Relaxed structures from a DFT study of Be on Ga's site at the perfect screw dislocation in GaP (F-43m)

They can include metastable forms and reference structures, such as a clean host or a free molecule. Learned potentials proposed many of the starting structures, and made any amorphous part.

The defect in the dipole's cell (BeGa287P288, charge -1), relaxed in r2SCAN:
576
Lattice="20.4179 -18.8984 1.9269 19.8643 18.8984 -1.9277 0 0 15.4207" pbc="T T T"
Ga 28.952 9.829 -0.949
P 13.313 8.987 -0.709
P 26.714 9.082 -0.747
P 24.489 5.945 -0.575
Ga 13.309 6.629 -0.648
Ga 15.537 9.79 -0.564
Ga 22.237 9.863 -0.558
Ga 24.453 13.03 -0.578
P 17.799 5.89 -0.49
Ga 20.022 6.697 -0.484
P 20.011 9.058 -0.512
P 15.537 12.149 -0.516
P 22.226 12.226 -0.487
Ga 17.826 3.532 -0.358
Ga 17.754 12.96 -0.438
P 17.732 15.319 -0.285
Ga 19.941 16.139 -0.269
Ga 39.136 0.388 0.035
P 19.862 18.495 -0.015
Ga 5.559 0.459 0.101
Ga 32.35 0.329 0.229
P 24.71 -3.484 0.359
Ga 13.576 -2.842 0.362
Ga 26.924 -2.626 0.423
P 5.473 2.807 0.371
Ga 34.593 3.489 0.427
P 30.14 -0.452 0.57
P 32.373 2.69 0.588
Ga 7.698 3.558 0.608
Ga 11.351 -6.055 0.738
P 11.394 -3.735 0.658
P 7.702 5.928 0.709
P 29.248 -6.671 0.815
Ga 30.093 6.658 0.84
P 30.086 9.029 0.928
Ga 9.935 6.673 1.027
P 9.945 9.036 0.952
P 9.091 -6.706 1.067
Ga 27.86 3.565 1.086
P 27.853 5.924 1.103
Ga 31.485 -5.94 1.197
Ga 12.191 9.764 1.188
Ga 25.596 9.874 1.218
P 31.481 -3.584 1.314
P 12.236 2.681 1.29
P 14.44 5.857 1.324
P 25.593 12.243 1.302
P 21.144 5.921 1.45
Ga 16.666 6.658 1.418
Ga 23.37 6.724 1.364
P 16.659 9.018 1.38
P 23.363 9.087 1.352
Ga 18.883 9.826 1.42
Ga 14.419 12.921 1.411
P 4.554 -3.503 1.523
Ga 6.765 -2.665 1.453
P 10.3 -0.552 1.5
P 25.632 2.807 1.456
Ga 14.453 3.496 1.462
P 18.872 12.186 1.482
Ga 21.092 12.995 1.468
Ga 33.693 -2.814 1.598
P 18.948 2.745 1.604
Ga 21.165 3.56 1.573
P 21.058 15.354 1.63
Ga 25.646 0.448 1.72
Ga 12.439 0.355 1.839
P 16.822 -0.431 1.936
P 23.452 -0.369 1.863
Ga 2.19 0.421 1.934
Ga 19.028 0.391 1.876
P 33.656 -0.463 1.99
P 6.681 -0.325 2.008
Ga 35.846 0.364 2.003
P 19.219 -16.153 2.21
Ga 21.434 -15.336 2.222
P 21.341 -3.538 2.188
Ga 16.886 -2.789 2.179
Ga 23.556 -2.715 2.221
P 19.153 -6.71 2.343
Ga 21.377 -5.897 2.345
P 14.672 -3.605 2.308
P 35.743 2.717 2.307
Ga 4.359 3.588 2.311
P 21.417 -12.975 2.351
Ga 16.94 -12.242 2.397
Ga 23.639 -12.168 2.422
P 16.937 -9.879 2.443
P 23.641 -9.804 2.448
Ga 19.162 -9.072 2.394
Ga 14.683 -5.965 2.438
P 14.716 -13.043 2.493
P 25.879 -6.632 2.501
P 28.161 -3.487 2.503
Ga 10.195 -2.802 2.496
Ga 12.458 -9.117 2.646
Ga 25.868 -8.994 2.576
P 8.823 2.885 2.622
Ga 31.249 3.484 2.598
P 12.461 -6.758 2.662
Ga 28.127 -5.855 2.681
P 31.222 5.856 2.718
Ga 29.008 0.393 2.926
Ga 8.739 0.564 2.897
Ga 28.956 9.84 2.902
P 29.007 2.747 2.958
P 11.08 5.87 3.023
P 32.622 -6.79 3.124
Ga 7.965 -5.866 3.054
Ga 11.076 3.499 3.117
Ga 26.731 6.698 3.076
P 26.723 9.069 3.105
P 7.986 -3.488 3.22
Ga 13.312 6.642 3.219
P 13.308 9.002 3.165
Ga 30.392 -2.867 3.275
P 24.494 5.943 3.279
P 20.006 9.053 3.345
Ga 15.536 9.792 3.298
Ga 22.232 9.858 3.297
Ga 24.449 13.023 3.271
P 15.586 2.707 3.448
Ga 24.51 3.583 3.382
P 17.789 5.881 3.368
Ga 20.014 6.691 3.372
P 15.531 12.151 3.352
P 22.222 12.22 3.369
Ga 17.75 12.962 3.425
P 34.836 -3.622 3.494
Ga 3.405 -2.724 3.511
P 22.291 2.779 3.512
Ga 17.811 3.519 3.499
Ga 37.04 -2.794 3.596
P 26.853 -0.373 3.647
P 17.725 15.322 3.586
Ga 19.933 16.143 3.598
P 3.26 -0.377 3.844
P 20.157 -0.402 3.816
Ga 15.628 0.359 3.806
Ga 22.355 0.423 3.765
P 13.381 -0.457 3.912
P 37.005 -0.437 3.867
Ga 5.441 0.428 3.923
Ga 39.193 0.388 3.885
P 19.859 18.497 3.876
Ga 32.656 0.343 3.994
P 22.562 -16.121 4.126
P 18.009 -3.578 4.119
Ga 20.221 -2.757 4.086
Ga 18.095 -15.372 4.173
P 24.701 -3.503 4.207
Ga 13.524 -2.808 4.216
P 5.484 2.799 4.229
P 18.073 -13.01 4.304
Ga 20.294 -12.202 4.288
P 20.287 -9.839 4.324
P 22.506 -6.67 4.297
Ga 18.033 -5.938 4.264
Ga 26.928 -2.704 4.272
P 30.552 -0.642 4.329
Ga 34.604 3.494 4.293
P 24.76 -12.952 4.356
Ga 15.815 -9.109 4.387
Ga 22.513 -9.032 4.359
P 15.813 -6.748 4.351
Ga 24.735 -5.865 4.384
Ga 13.591 -12.272 4.463
Ga 26.985 -12.163 4.526
P 13.592 -9.913 4.528
P 26.988 -9.807 4.529
P 11.278 -3.511 4.494
P 32.386 2.677 4.453
Ga 7.688 3.675 4.504
Ga 11.301 -5.909 4.585
P 7.684 6.005 4.58
P 29.241 -6.707 4.677
Ga 30.084 6.658 4.696
Ga 29.227 -9.062 4.755
P 9.945 9.046 4.815
P 30.082 9.028 4.779
P 9.083 -6.685 4.925
Ga 9.938 6.686 4.884
Ga 31.506 -6.08 5.042
Ga 27.866 3.487 5.005
P 27.86 5.874 4.956
P 31.553 -3.77 5.144
Ga 12.185 9.779 5.074
Ga 25.589 9.871 5.061
P 12.223 2.634 5.177
P 14.432 5.844 5.188
Ga 23.367 6.718 5.216
P 16.656 9.016 5.24
P 23.36 9.08 5.204
P 25.58 12.234 5.154
Ga 6.781 -2.699 5.283
P 25.628 2.782 5.304
Ga 14.445 3.474 5.33
P 21.142 5.918 5.301
Ga 16.661 6.652 5.277
Ga 18.881 9.825 5.278
P 18.872 12.187 5.342
Ga 14.408 12.924 5.281
Ga 21.094 12.999 5.325
P 4.558 -3.516 5.374
Ga 33.728 -2.858 5.437
Ga 21.165 3.559 5.423
Ga 8.708 0.524 5.517
P 18.948 2.743 5.452
P 21.063 15.36 5.489
Ga 25.716 0.433 5.572
P 16.82 -0.44 5.728
P 23.488 -0.371 5.706
Ga 19.019 0.387 5.694
P 33.802 -0.503 5.808
P 6.57 -0.372 5.8
Ga 2.196 0.422 5.831
Ga 35.945 0.357 5.846
Ga 12.349 0.32 5.908
P 21.346 -3.538 6.046
Ga 16.878 -2.794 6.019
P 19.232 -16.154 6.065
Ga 21.442 -15.339 6.075
P 14.666 -3.612 6.131
Ga 23.564 -2.717 6.078
P 21.421 -12.979 6.206
P 19.154 -6.708 6.203
Ga 21.378 -5.898 6.203
P 35.759 2.704 6.159
Ga 4.358 3.589 6.154
Ga 16.945 -12.239 6.256
Ga 23.642 -12.172 6.279
P 16.938 -9.876 6.304
P 23.635 -9.812 6.303
Ga 19.162 -9.07 6.252
Ga 14.681 -5.972 6.279
P 28.096 -3.526 6.344
P 14.721 -13.041 6.359
Ga 25.865 -9.021 6.429
P 25.858 -6.661 6.354
P 8.818 2.765 6.413
Ga 12.454 -9.118 6.47
P 12.453 -6.756 6.458
Ga 28.094 -5.884 6.531
Ga 31.189 3.486 6.489
Ga 10.194 -2.895 6.563
P 30.45 -0.601 6.598
P 31.211 5.861 6.572
Ga 28.949 9.829 6.757
Ga 7.947 -5.881 6.919
Ga 30.344 -2.926 6.937
P 10.287 -0.57 6.905
P 28.958 2.751 6.936
Ga 11.038 3.504 6.949
P 11.066 5.871 6.877
Ga 26.717 6.713 6.905
P 26.714 9.075 6.945
P 32.604 -6.771 7.033
P 13.305 9 7.03
P 7.947 -3.516 7.104
P 24.491 5.931 7.125
Ga 13.305 6.638 7.077
Ga 24.455 13.028 7.127
Ga 24.509 3.568 7.246
P 17.8 5.888 7.222
Ga 20.023 6.695 7.226
P 20.013 9.056 7.2
Ga 15.532 9.795 7.158
Ga 22.239 9.861 7.15
P 15.524 12.155 7.216
P 22.228 12.224 7.224
P 15.615 2.709 7.308
Ga 17.743 12.963 7.283
P 34.812 -3.621 7.376
Ga 3.414 -2.716 7.366
P 22.284 2.773 7.362
Ga 17.827 3.53 7.353
P 17.71 15.321 7.448
Ga 37.016 -2.795 7.466
Ga 19.923 16.139 7.455
P 26.698 -0.392 7.579
Ga 32.494 0.295 7.635
Ga 22.332 0.416 7.596
P 13.64 -0.485 7.747
P 3.338 -0.367 7.719
P 20.121 -0.402 7.66
Ga 15.792 0.366 7.655
P 19.839 18.493 7.732
P 36.962 -0.443 7.773
Ga 39.151 0.384 7.768
Ga 5.556 0.461 7.82
Ga 20.209 -2.756 7.936
Ga 28.821 0.535 7.874
P 22.56 -16.119 7.99
Ga 18.103 -15.371 8.027
P 17.994 -3.573 7.971
Ga 20.296 -12.204 8.142
Ga 18.024 -5.935 8.12
P 24.694 -3.516 8.064
Ga 13.576 -2.842 8.072
P 5.473 2.809 8.086
Ga 34.579 3.464 8.132
P 18.076 -13.012 8.159
P 24.763 -12.949 8.216
P 20.287 -9.844 8.179
Ga 15.806 -9.103 8.244
Ga 22.511 -9.037 8.216
P 15.8 -6.739 8.208
P 22.501 -6.678 8.155
Ga 24.727 -5.872 8.241
Ga 26.919 -2.71 8.159
Ga 13.579 -12.256 8.319
P 32.358 2.63 8.28
Ga 7.699 3.563 8.321
Ga 26.982 -12.142 8.412
P 13.574 -9.886 8.383
P 26.987 -9.789 8.401
Ga 11.35 -6.055 8.448
P 11.394 -3.735 8.368
P 7.702 5.934 8.424
P 29.224 -6.678 8.532
Ga 29.229 -9.041 8.616
Ga 30.086 6.679 8.558
P 30.087 9.045 8.639
Ga 9.935 6.685 8.742
P 9.939 9.052 8.67
P 9.091 -6.706 8.774
P 27.83 5.999 8.82
Ga 31.445 -5.911 8.897
Ga 27.836 3.666 8.856
Ga 12.169 9.827 8.912
Ga 25.598 9.873 8.917
P 31.418 -3.54 8.996
P 12.238 2.681 9.002
P 14.443 5.857 9.038
P 25.596 12.242 9.005
Ga 16.669 6.658 9.13
Ga 23.374 6.72 9.067
P 16.662 9.019 9.094
P 23.366 9.083 9.056
Ga 18.885 9.825 9.131
Ga 14.386 12.96 9.129
P 4.556 -3.505 9.233
Ga 6.766 -2.665 9.163
P 10.302 -0.552 9.21
P 25.629 2.793 9.166
Ga 14.455 3.495 9.174
P 21.147 5.916 9.156
P 18.873 12.185 9.194
Ga 21.093 12.993 9.178
Ga 33.65 -2.804 9.285
P 18.95 2.741 9.311
Ga 21.168 3.554 9.28
P 21.057 15.351 9.342
Ga 12.441 0.356 9.549
Ga 25.578 0.419 9.463
P 33.501 -0.466 9.637
P 16.824 -0.433 9.645
P 23.394 -0.38 9.572
Ga 19.03 0.388 9.584
P 6.685 -0.325 9.721
Ga 35.735 0.345 9.693
Ga 2.173 0.419 9.663
P 19.223 -16.156 9.927
Ga 21.436 -15.337 9.936
P 21.334 -3.546 9.897
Ga 16.887 -2.79 9.89
Ga 23.549 -2.723 9.93
P 14.674 -3.603 10.018
P 35.718 2.701 10.016
Ga 4.357 3.59 10.026
P 21.416 -12.976 10.064
Ga 16.935 -12.252 10.107
Ga 23.638 -12.169 10.135
Ga 19.157 -9.077 10.106
P 19.149 -6.715 10.054
Ga 14.685 -5.963 10.149
Ga 21.371 -5.903 10.058
P 14.709 -13.06 10.2
P 16.933 -9.886 10.154
P 23.637 -9.807 10.161
P 25.863 -6.637 10.214
P 28.118 -3.48 10.204
Ga 10.197 -2.801 10.206
Ga 25.862 -8.995 10.29
P 8.825 2.887 10.332
Ga 31.209 3.492 10.326
Ga 12.46 -9.11 10.358
P 12.463 -6.752 10.373
Ga 28.098 -5.839 10.393
Ga 28.928 0.544 10.396
P 31.225 5.866 10.419
Ga 8.743 0.566 10.606
Ga 28.957 9.85 10.617
P 28.957 2.875 10.725
P 11.082 5.875 10.732
Ga 7.967 -5.867 10.762
Ga 11.078 3.503 10.827
Ga 26.713 6.744 10.797
P 26.716 9.102 10.82
P 32.572 -6.703 10.863
P 7.989 -3.488 10.929
Ga 30.317 -2.691 10.928
Ga 13.311 6.655 10.923
P 13.304 9.021 10.864
P 24.489 5.949 10.987
Ga 15.533 9.807 11.004
Ga 22.238 9.854 11.005
Ga 24.454 13.017 10.979
Ga 24.505 3.587 11.086
P 17.795 5.877 11.076
Ga 20.02 6.687 11.08
P 20.012 9.049 11.053
P 15.523 12.168 11.053
P 22.228 12.216 11.075
Ga 17.744 12.97 11.129
P 34.76 -3.581 11.225
Ga 3.405 -2.728 11.222
P 15.591 2.703 11.157
P 22.287 2.779 11.223
Ga 17.816 3.516 11.209
Ga 36.977 -2.783 11.317
P 17.709 15.33 11.284
Ga 19.922 16.143 11.302
P 26.818 -0.294 11.36
P 20.147 -0.404 11.533
Ga 15.634 0.357 11.517
Ga 22.339 0.423 11.487
P 13.385 -0.457 11.622
P 3.263 -0.381 11.558
P 36.87 -0.431 11.603
Ga 5.443 0.428 11.634
Ga 39.098 0.381 11.61
P 19.836 18.498 11.57
Ga 32.375 0.273 11.698
P 22.559 -16.122 11.843
P 18.01 -3.58 11.83
Ga 20.222 -2.758 11.797
Ga 18.074 -15.384 11.881
P 24.702 -3.485 11.917
Ga 13.526 -2.807 11.926
P 30.244 -0.578 11.892
P 5.486 2.8 11.94
P 18.064 -13.02 12.015
Ga 20.287 -12.206 11.999
P 20.284 -9.843 12.036
P 22.506 -6.667 12.011
Ga 18.034 -5.939 11.976
Ga 26.915 -2.616 11.963
Ga 34.565 3.474 11.999
P 24.761 -12.948 12.069
Ga 15.816 -9.109 12.098
Ga 22.511 -9.03 12.072
P 15.814 -6.748 12.062
Ga 24.735 -5.847 12.098
P 32.355 2.649 12.149
Ga 13.59 -12.27 12.17
Ga 26.986 -12.152 12.239
P 13.594 -9.91 12.237
P 26.991 -9.793 12.243
P 11.28 -3.508 12.204
Ga 7.689 3.678 12.214
Ga 11.303 -5.904 12.297
P 7.687 6.008 12.289
P 29.231 -6.662 12.389
Ga 30.087 6.666 12.408
Ga 29.226 -9.026 12.469
P 30.086 9.035 12.49
P 9.947 9.057 12.518
P 9.085 -6.678 12.637
Ga 9.94 6.695 12.591
Ga 27.838 3.585 12.715
P 27.844 5.945 12.68
Ga 31.458 -5.907 12.788
Ga 12.183 9.805 12.767
Ga 25.588 9.878 12.785
P 31.415 -3.558 12.93
P 12.225 2.633 12.885
P 14.436 5.841 12.886
Ga 23.368 6.721 12.928
P 16.66 9.016 12.939
P 23.361 9.083 12.917
P 25.58 12.238 12.872
Ga 6.785 -2.701 12.991
P 25.617 2.819 13.018
Ga 14.448 3.472 13.035
P 21.143 5.919 13.014
Ga 16.663 6.652 12.981
Ga 18.885 9.825 12.982
P 18.876 12.187 13.04
Ga 14.407 12.947 12.983
Ga 21.099 12.997 13.028
P 4.563 -3.52 13.08
Ga 21.166 3.559 13.135
Ga 33.628 -2.795 13.182
Ga 8.713 0.524 13.224
P 18.949 2.743 13.165
P 21.068 15.358 13.186
Ga 25.704 0.466 13.283
P 16.822 -0.439 13.444
P 23.485 -0.356 13.428
Ga 19.02 0.387 13.413
P 6.576 -0.374 13.506
Ga 2.18 0.421 13.532
P 33.528 -0.455 13.613
Ga 12.351 0.32 13.618
Ga 35.742 0.344 13.6
Ga 16.88 -2.793 13.731
P 19.208 -16.159 13.777
Ga 21.427 -15.344 13.786
P 14.668 -3.611 13.842
P 21.349 -3.533 13.76
Ga 23.566 -2.701 13.787
P 21.416 -12.981 13.917
P 19.155 -6.708 13.915
Ga 21.38 -5.894 13.916
P 35.726 2.705 13.872
Ga 4.355 3.588 13.862
Ga 16.933 -12.247 13.966
Ga 23.64 -12.167 13.989
P 16.936 -9.881 14.014
P 23.64 -9.804 14.014
Ga 19.16 -9.071 13.964
Ga 14.683 -5.97 13.989
P 14.71 -13.053 14.065
Ga 25.87 -8.999 14.14
P 25.874 -6.633 14.066
P 28.097 -3.45 14.051
P 8.82 2.764 14.121
Ga 12.457 -9.114 14.179
P 12.456 -6.753 14.169
Ga 28.109 -5.821 14.248
Ga 31.189 3.456 14.167
Ga 10.195 -2.895 14.275
P 31.211 5.843 14.276
P 28.96 2.705 14.545
Ga 7.947 -5.879 14.633
P 10.288 -0.569 14.616
P 11.068 5.869 14.58
Ga 26.719 6.723 14.641
P 32.603 -6.739 14.716
Ga 11.039 3.503 14.655
P 7.948 -3.515 14.816
Ga 30.241 -2.648 14.847
Be 28.709 0.655 14.997
P 15.614 2.71 15.017
Ga 24.502 3.585 14.953
P 34.804 -3.596 15.071
Ga 3.419 -2.719 15.068
P 22.283 2.78 15.08
Ga 37.011 -2.788 15.169
P 26.826 -0.289 15.268
Ga 22.344 0.422 15.319
P 3.342 -0.368 15.412
P 20.129 -0.397 15.381
Ga 15.79 0.367 15.367
P 13.639 -0.485 15.459
P 36.939 -0.434 15.451
Ga 20.212 -2.752 15.648
P 22.555 -16.12 15.696
Ga 18.078 -15.38 15.737
P 17.996 -3.571 15.683
Ga 18.024 -5.933 15.83
P 18.069 -13.017 15.869
P 24.763 -12.948 15.924
Ga 20.291 -12.205 15.851
P 20.29 -9.841 15.889
Ga 22.516 -9.028 15.926
P 15.8 -6.74 15.918
P 22.514 -6.665 15.866
Ga 13.574 -12.263 16.026
Ga 15.805 -9.104 15.953
Ga 24.744 -5.849 15.951
Ga 26.983 -12.14 16.12
P 13.574 -9.89 16.091
P 26.992 -9.784 16.107
Ga 29.235 -9.035 16.321
